Relaxed structures from a DFT study of interstitial O inside the layer in free-standing monolayer 2H-MoSe2

They can include metastable forms and reference structures, such as a clean host or a free molecule. Learned potentials proposed many of the starting structures, and made any amorphous part.

A slab (Mo36OSe72, charge -2), relaxed in HSE06:
109
Lattice="19.6876 0 0 -9.8438 17.05 0 0 0 19" pbc="T T F"
Se 0.083 1.946 7.816
Se 13.102 1.889 7.846
Se 16.322 1.939 7.815
Se -1.64 4.782 7.82
Se 1.649 4.756 7.849
Se -3.279 7.598 7.848
Se -4.916 10.423 7.849
Se -1.64 10.429 7.845
Se 1.636 10.421 7.848
Se 4.915 10.416 7.85
Se 11.494 10.416 7.85
Se -3.272 13.256 7.845
Se -0.008 13.256 7.845
Se 3.265 13.252 7.848
Se 8.208 16.001 7.815
Se -8.163 16.079 7.822
Se -1.64 16.096 7.849
Se 4.886 16.077 7.822
Se 3.3 1.889 7.853
Se 6.568 1.888 7.851
Se 9.838 1.888 7.85
Se 4.924 4.735 7.854
Se 8.204 4.735 7.852
Se 11.484 4.735 7.853
Se 14.764 4.754 7.855
Se 0 7.594 7.851
Se 3.28 7.584 7.85
Se 6.564 7.576 7.852
Se 9.845 7.576 7.852
Se 13.129 7.584 7.85
Se 8.205 10.417 7.854
Se 6.549 13.245 7.854
Se 9.862 13.242 7.85
Se -6.547 13.254 7.852
Se -4.908 16.092 7.852
Se 1.63 16.093 7.852
O 18.049 0.947 9.5
Mo 4.937 2.836 9.502
Mo 8.203 2.839 9.501
Mo 11.47 2.836 9.5
Mo 1.69 2.874 9.501
Mo 14.711 2.862 9.499
Mo -1.644 2.962 9.5
Mo -3.257 5.715 9.5
Mo -0.015 5.704 9.501
Mo 3.286 5.698 9.502
Mo 6.565 5.683 9.502
Mo 9.843 5.682 9.501
Mo 13.121 5.697 9.5
Mo -4.919 8.536 9.5
Mo -1.641 8.55 9.5
Mo 1.641 8.536 9.501
Mo 4.921 8.524 9.501
Mo 8.205 8.521 9.501
Mo 11.488 8.525 9.501
Mo -6.552 11.361 9.501
Mo -3.275 11.37 9.501
Mo -0.004 11.369 9.5
Mo 3.272 11.361 9.5
Mo 6.552 11.353 9.501
Mo 9.858 11.353 9.501
Mo 8.209 14.149 9.5
Mo -8.173 14.21 9.501
Mo -4.9 14.195 9.502
Mo -1.64 14.202 9.501
Mo 1.621 14.194 9.5
Mo 4.888 14.209 9.5
Mo -9.743 16.99 9.501
Mo -6.551 17.022 9.502
Mo -3.271 17.043 9.502
Mo -0.008 17.042 9.5
Mo 3.274 17.027 9.499
Mo 6.468 16.987 9.499
Se 4.924 4.735 11.149
Se 11.485 4.735 11.148
Se 14.765 4.754 11.144
Se -0.001 7.594 11.15
Se 9.845 7.576 11.15
Se 8.204 10.417 11.148
Se 6.548 13.246 11.147
Se 1.631 16.093 11.148
Se 0.082 1.945 11.185
Se 3.3 1.89 11.151
Se 6.568 1.888 11.152
Se 9.839 1.888 11.151
Se 13.103 1.889 11.153
Se 16.321 1.939 11.184
Se 8.204 4.735 11.151
Se -1.641 4.782 11.18
Se 1.648 4.757 11.153
Se -3.278 7.598 11.153
Se 3.279 7.584 11.152
Se 6.564 7.576 11.15
Se 13.129 7.583 11.151
Se -4.916 10.422 11.153
Se -1.639 10.429 11.156
Se 1.636 10.422 11.152
Se 4.915 10.416 11.151
Se 11.494 10.415 11.153
Se 9.861 13.242 11.151
Se -6.547 13.253 11.151
Se -3.272 13.256 11.157
Se -0.007 13.256 11.156
Se 3.265 13.252 11.151
Se 8.207 16.002 11.185
Se -8.164 16.079 11.181
Se -4.908 16.092 11.151
Se -1.639 16.096 11.153
Se 4.885 16.077 11.177

A slab (Mo36OSe72, charge +1, net moment 1 μB), relaxed in rev-vdW-DF2:
109
Lattice="19.8217 0 0 -9.9108 17.1661 0 0 0 19" pbc="T T F"
Se 3.338 1.905 7.822
Se 6.618 1.907 7.821
Se 9.902 1.907 7.821
Se 13.182 1.905 7.822
Se 0.108 1.971 7.812
Se 16.412 1.97 7.812
Se -1.651 4.802 7.79
Se 1.668 4.799 7.822
Se 4.965 4.773 7.827
Se 8.26 4.77 7.824
Se 11.555 4.773 7.828
Se 14.852 4.798 7.823
Se -3.306 7.638 7.829
Se 0.003 7.638 7.829
Se 3.309 7.638 7.821
Se 6.609 7.629 7.825
Se 9.91 7.629 7.825
Se 13.21 7.638 7.822
Se -4.953 10.491 7.825
Se -1.651 10.493 7.824
Se 1.65 10.492 7.825
Se 4.951 10.482 7.822
Se 8.26 10.481 7.829
Se 11.568 10.482 7.823
Se -6.6 13.344 7.829
Se -3.301 13.35 7.824
Se -0.002 13.35 7.824
Se 3.298 13.344 7.828
Se 6.589 13.323 7.823
Se 9.93 13.323 7.823
Se 8.261 16.089 7.812
Se -8.229 16.195 7.79
Se -4.946 16.21 7.828
Se -1.651 16.209 7.824
Se 1.643 16.21 7.828
Se 4.927 16.195 7.791
Mo 6.615 0.003 9.499
Mo 9.905 0.003 9.499
O 18.171 0.955 9.498
Mo 1.728 2.905 9.499
Mo 4.977 2.86 9.499
Mo 8.26 2.862 9.499
Mo 11.543 2.86 9.499
Mo 14.792 2.904 9.499
Mo -1.651 2.97 9.5
Mo -3.293 5.726 9.5
Mo -0.01 5.725 9.5
Mo 3.314 5.74 9.499
Mo 6.613 5.725 9.499
Mo 9.906 5.725 9.5
Mo 13.206 5.74 9.5
Mo -1.651 8.589 9.5
Mo 1.659 8.587 9.499
Mo 4.957 8.582 9.5
Mo 8.26 8.577 9.5
Mo 11.562 8.582 9.501
Mo 14.86 8.587 9.5
Mo -3.302 11.445 9.5
Mo -0.001 11.445 9.5
Mo 3.304 11.436 9.5
Mo 6.597 11.427 9.501
Mo 9.922 11.427 9.501
Mo 13.215 11.436 9.5
Mo 8.26 14.22 9.5
Mo -8.25 14.312 9.5
Mo -4.95 14.301 9.5
Mo -1.651 14.303 9.5
Mo 1.647 14.302 9.5
Mo 4.947 14.312 9.5
Mo -9.816 17.113 9.499
Mo 6.515 17.113 9.498
Mo -6.608 17.155 9.499
Mo 3.306 17.155 9.499
Se 3.339 1.905 11.176
Se 6.618 1.907 11.177
Se 9.902 1.907 11.177
Se 13.181 1.905 11.176
Se 0.108 1.97 11.187
Se 16.412 1.969 11.187
Se -1.651 4.802 11.21
Se 1.668 4.799 11.176
Se 4.964 4.773 11.17
Se 8.26 4.769 11.174
Se 11.555 4.772 11.171
Se 14.852 4.798 11.177
Se -3.306 7.638 11.171
Se 0.004 7.638 11.17
Se 3.309 7.638 11.177
Se 6.609 7.628 11.175
Se 9.91 7.628 11.175
Se 13.21 7.638 11.178
Se -4.953 10.491 11.175
Se -1.651 10.493 11.175
Se 1.65 10.491 11.175
Se 4.951 10.482 11.178
Se 8.26 10.481 11.172
Se 11.568 10.482 11.179
Se -6.601 13.345 11.172
Se -3.301 13.35 11.175
Se -0.002 13.35 11.175
Se 3.298 13.345 11.171
Se 6.589 13.324 11.177
Se 9.93 13.324 11.177
Se 8.261 16.09 11.187
Se -8.229 16.196 11.209
Se -4.946 16.21 11.17
Se -1.651 16.21 11.174
Se 1.644 16.21 11.171
Se 4.928 16.196 11.207

A slab (Mo36OSe72), relaxed in rev-vdW-DF2:
109
Lattice="19.8217 0 0 -9.9108 17.1661 0 0 0 19" pbc="T T F"
Se 3.334 1.906 7.826
Se 6.617 1.904 7.821
Se 9.902 1.904 7.822
Se 13.184 1.906 7.828
Se 0.115 1.975 7.786
Se 16.402 1.975 7.787
Se -1.652 4.788 7.8
Se 1.665 4.796 7.827
Se 4.961 4.772 7.826
Se 8.259 4.769 7.824
Se 11.557 4.771 7.827
Se 14.853 4.795 7.829
Se -3.303 7.635 7.829
Se 0 7.636 7.829
Se 3.305 7.639 7.822
Se 6.607 7.629 7.824
Se 9.91 7.629 7.824
Se 13.213 7.638 7.822
Se -4.952 10.491 7.824
Se -1.651 10.492 7.825
Se 1.648 10.492 7.826
Se 4.947 10.484 7.822
Se 8.259 10.483 7.825
Se 11.57 10.483 7.82
Se -6.601 13.348 7.825
Se -3.301 13.35 7.823
Se -0.002 13.35 7.825
Se 3.298 13.348 7.828
Se 6.59 13.326 7.826
Se 9.927 13.326 7.825
Se 8.259 16.08 7.785
Se -8.242 16.203 7.797
Se -4.949 16.209 7.826
Se -1.651 16.209 7.825
Se 1.647 16.209 7.828
Se 4.938 16.203 7.8
Mo 6.612 0 9.498
Mo 9.906 0 9.499
O 18.171 0.954 9.501
Mo -1.651 2.941 9.501
Mo 1.714 2.897 9.499
Mo 4.977 2.86 9.498
Mo 8.259 2.861 9.498
Mo 11.542 2.86 9.5
Mo 14.804 2.897 9.502
Mo -3.293 5.727 9.501
Mo -0.011 5.727 9.501
Mo 3.313 5.741 9.499
Mo 6.611 5.724 9.497
Mo 9.908 5.724 9.498
Mo 13.205 5.741 9.5
Mo -4.958 8.587 9.499
Mo -1.652 8.59 9.5
Mo 1.654 8.588 9.5
Mo 4.955 8.583 9.498
Mo 8.259 8.579 9.497
Mo 11.563 8.583 9.498
Mo -6.605 11.44 9.497
Mo -3.302 11.445 9.498
Mo -0.002 11.445 9.499
Mo 3.301 11.44 9.499
Mo 6.596 11.426 9.498
Mo 9.922 11.426 9.497
Mo 8.259 14.234 9.498
Mo -8.249 14.312 9.497
Mo -4.95 14.301 9.497
Mo -1.652 14.303 9.498
Mo 1.646 14.302 9.5
Mo 4.945 14.311 9.5
Mo -9.842 17.126 9.499
Mo 6.539 17.126 9.501
Mo -6.608 17.154 9.498
Mo 3.304 17.154 9.501
Se 3.335 1.905 11.17
Se 6.617 1.904 11.174
Se 9.901 1.905 11.176
Se 13.183 1.906 11.173
Se 0.117 1.974 11.214
Se 16.403 1.974 11.215
Se -1.652 4.789 11.202
Se 1.667 4.796 11.172
Se 4.962 4.772 11.17
Se 8.259 4.769 11.171
Se 11.556 4.772 11.171
Se 14.852 4.797 11.173
Se -3.304 7.637 11.172
Se 0.001 7.637 11.172
Se 3.306 7.639 11.176
Se 6.608 7.629 11.171
Se 9.91 7.629 11.17
Se 13.212 7.64 11.175
Se -4.953 10.493 11.172
Se -1.652 10.494 11.174
Se 1.649 10.492 11.173
Se 4.949 10.484 11.175
Se 8.259 10.483 11.169
Se 11.57 10.484 11.174
Se -6.602 13.348 11.168
Se 3.298 13.348 11.171
Se 6.591 13.325 11.171
Se 9.928 13.325 11.169
Se -3.302 13.35 11.173
Se -0.003 13.35 11.174
Se 8.26 16.078 11.214
Se -8.241 16.202 11.199
Se -4.95 16.209 11.169
Se -1.652 16.209 11.172
Se 1.645 16.209 11.171
Se 4.938 16.202 11.201

A slab (Mo36OSe72, charge -1, net moment 1 μB), relaxed in rev-vdW-DF2:
109
Lattice="19.8217 0 0 -9.9108 17.1661 0 0 0 19" pbc="T T F"
Se 3.329 1.904 7.828
Se 6.615 1.903 7.826
Se 9.903 1.903 7.826
Se 13.188 1.904 7.828
Se 0.103 1.967 7.785
Se 16.415 1.967 7.785
Se -1.652 4.801 7.799
Se 1.662 4.794 7.828
Se 4.959 4.771 7.83
Se 8.259 4.77 7.828
Se 11.559 4.771 7.83
Se 14.857 4.794 7.829
Se -3.303 7.643 7.827
Se -0.001 7.643 7.828
Se 3.304 7.639 7.826
Se 6.608 7.629 7.828
Se 9.91 7.629 7.828
Se 13.215 7.639 7.826
Se -4.951 10.494 7.827
Se -1.652 10.498 7.824
Se 1.647 10.494 7.827
Se 4.948 10.486 7.826
Se 8.259 10.486 7.83
Se 11.57 10.487 7.826
Se -6.596 13.346 7.828
Se -3.298 13.349 7.824
Se -0.006 13.349 7.824
Se 3.293 13.347 7.828
Se 6.591 13.331 7.828
Se 9.927 13.331 7.829
Se 8.259 16.094 7.785
Se -8.232 16.197 7.799
Se -4.946 16.206 7.828
Se -1.652 16.208 7.827
Se 1.642 16.206 7.828
Se 4.929 16.197 7.8
O 18.17 0.955 9.499
Mo 1.709 2.895 9.5
Mo 4.974 2.859 9.501
Mo 8.259 2.861 9.501
Mo 11.544 2.859 9.501
Mo 14.809 2.894 9.5
Mo -1.652 2.959 9.5
Mo -3.289 5.739 9.5
Mo -0.013 5.738 9.5
Mo 3.311 5.74 9.501
Mo 6.61 5.724 9.501
Mo 9.908 5.724 9.501
Mo 13.207 5.74 9.501
Mo -4.956 8.591 9.501
Mo -1.652 8.601 9.5
Mo 1.652 8.592 9.501
Mo 4.955 8.584 9.501
Mo 8.259 8.58 9.501
Mo 11.563 8.584 9.501
Mo -6.601 11.441 9.501
Mo -3.3 11.447 9.501
Mo -0.004 11.447 9.501
Mo 3.297 11.441 9.501
Mo 6.596 11.429 9.501
Mo 9.922 11.429 9.501
Mo 8.259 14.24 9.501
Mo -8.239 14.31 9.501
Mo -4.941 14.297 9.501
Mo -1.652 14.301 9.501
Mo 1.638 14.298 9.501
Mo 4.936 14.309 9.5
Mo -9.827 17.118 9.5
Mo -6.602 17.147 9.501
Mo 3.297 17.147 9.5
Mo 6.524 17.118 9.5
Mo -3.297 17.163 9.501
Mo -0.007 17.163 9.501
Se 3.329 1.904 11.173
Se 6.615 1.903 11.176
Se 9.903 1.903 11.176
Se 13.188 1.904 11.173
Se 0.102 1.967 11.215
Se 16.416 1.967 11.214
Se -1.652 4.8 11.201
Se 1.661 4.793 11.173
Se 4.959 4.771 11.172
Se 8.259 4.77 11.174
Se 11.559 4.771 11.172
Se 14.857 4.793 11.172
Se -3.303 7.643 11.173
Se -0.001 7.642 11.173
Se 3.303 7.639 11.176
Se 6.608 7.629 11.174
Se 9.91 7.629 11.174
Se 13.215 7.639 11.176
Se -4.951 10.494 11.175
Se -1.652 10.498 11.177
Se 1.647 10.494 11.175
Se 4.948 10.487 11.176
Se 8.259 10.486 11.172
Se 11.571 10.487 11.176
Se -6.596 13.347 11.174
Se -3.298 13.349 11.178
Se -0.006 13.349 11.177
Se 3.293 13.347 11.173
Se 6.591 13.331 11.173
Se 9.927 13.332 11.172
Se 8.259 16.095 11.215
Se -8.233 16.197 11.202
Se -4.946 16.206 11.173
Se -1.652 16.208 11.175
Se 1.642 16.206 11.173
Se 4.929 16.197 11.2

A slab (Mo36OSe72, charge -2, net moment 2 μB), relaxed in rev-vdW-DF2:
109
Lattice="19.8217 0 0 -9.9108 17.1661 0 0 0 19" pbc="T T F"
Se 3.328 1.897 7.833
Se 6.611 1.9 7.831
Se 9.906 1.9 7.83
Se 13.19 1.898 7.83
Se 0.106 1.962 7.784
Se 16.413 1.962 7.782
Se -1.652 4.791 7.797
Se 1.662 4.789 7.829
Se 4.961 4.771 7.824
Se 8.259 4.767 7.83
Se 11.557 4.772 7.823
Se 14.856 4.789 7.827
Se -3.305 7.637 7.832
Se 0.002 7.637 7.832
Se 3.305 7.632 7.828
Se 6.607 7.626 7.828
Se 9.91 7.626 7.828
Se 13.213 7.633 7.828
Se -4.95 10.493 7.822
Se -1.652 10.494 7.825
Se 1.646 10.492 7.822
Se 4.949 10.483 7.826
Se 8.259 10.481 7.826
Se 11.569 10.483 7.827
Se -6.595 13.341 7.83
Se -3.3 13.344 7.824
Se -0.005 13.344 7.823
Se 3.292 13.341 7.829
Se 6.588 13.328 7.833
Se 9.931 13.329 7.834
Se 8.26 16.09 7.784
Se -8.236 16.199 7.794
Se -4.945 16.201 7.829
Se -1.652 16.203 7.825
Se 1.64 16.201 7.827
Se 4.933 16.2 7.792
O 18.17 0.95 9.499
Mo 1.709 2.895 9.501
Mo 4.971 2.87 9.502
Mo 8.259 2.858 9.501
Mo 11.547 2.87 9.5
Mo 14.809 2.895 9.499
Mo -1.652 2.952 9.5
Mo -3.288 5.725 9.5
Mo -0.016 5.725 9.5
Mo 3.316 5.729 9.501
Mo 6.606 5.72 9.502
Mo 9.912 5.72 9.501
Mo 13.202 5.729 9.5
Mo -4.958 8.598 9.5
Mo -1.652 8.597 9.5
Mo 1.654 8.598 9.501
Mo 4.955 8.583 9.501
Mo 8.259 8.581 9.501
Mo 11.562 8.583 9.501
Mo -6.597 11.431 9.501
Mo -3.303 11.441 9.501
Mo -0.001 11.441 9.5
Mo 3.293 11.43 9.5
Mo 6.599 11.419 9.5
Mo 9.918 11.419 9.501
Mo 8.259 14.237 9.5
Mo -8.235 14.322 9.501
Mo -4.941 14.296 9.501
Mo -1.652 14.3 9.501
Mo 1.637 14.295 9.5
Mo 4.932 14.322 9.499
Mo -9.827 17.114 9.501
Mo -6.606 17.134 9.502
Mo 3.302 17.135 9.499
Mo 6.524 17.114 9.499
Mo -3.296 17.153 9.502
Mo -0.008 17.153 9.5
Se 3.328 1.897 11.171
Se 6.612 1.9 11.172
Se 9.907 1.9 11.171
Se 13.191 1.897 11.169
Se 0.104 1.961 11.218
Se 16.413 1.962 11.216
Se -1.652 4.791 11.203
Se 1.661 4.789 11.173
Se 4.961 4.772 11.179
Se 8.259 4.767 11.172
Se 11.557 4.771 11.178
Se 14.857 4.789 11.172
Se -3.305 7.636 11.168
Se 0.001 7.637 11.169
Se 3.304 7.633 11.174
Se 6.607 7.626 11.174
Se 9.911 7.626 11.174
Se 13.214 7.632 11.173
Se -4.95 10.492 11.179
Se -1.652 10.493 11.176
Se 1.646 10.492 11.179
Se 4.948 10.483 11.175
Se 8.259 10.482 11.176
Se 11.569 10.483 11.175
Se -6.596 13.341 11.173
Se -3.299 13.344 11.178
Se -0.004 13.344 11.177
Se 3.292 13.341 11.171
Se 6.587 13.329 11.167
Se 9.93 13.329 11.168
Se 8.259 16.091 11.216
Se -8.237 16.2 11.209
Se -4.944 16.201 11.175
Se -1.652 16.202 11.176
Se 1.641 16.201 11.173
Se 4.933 16.2 11.206
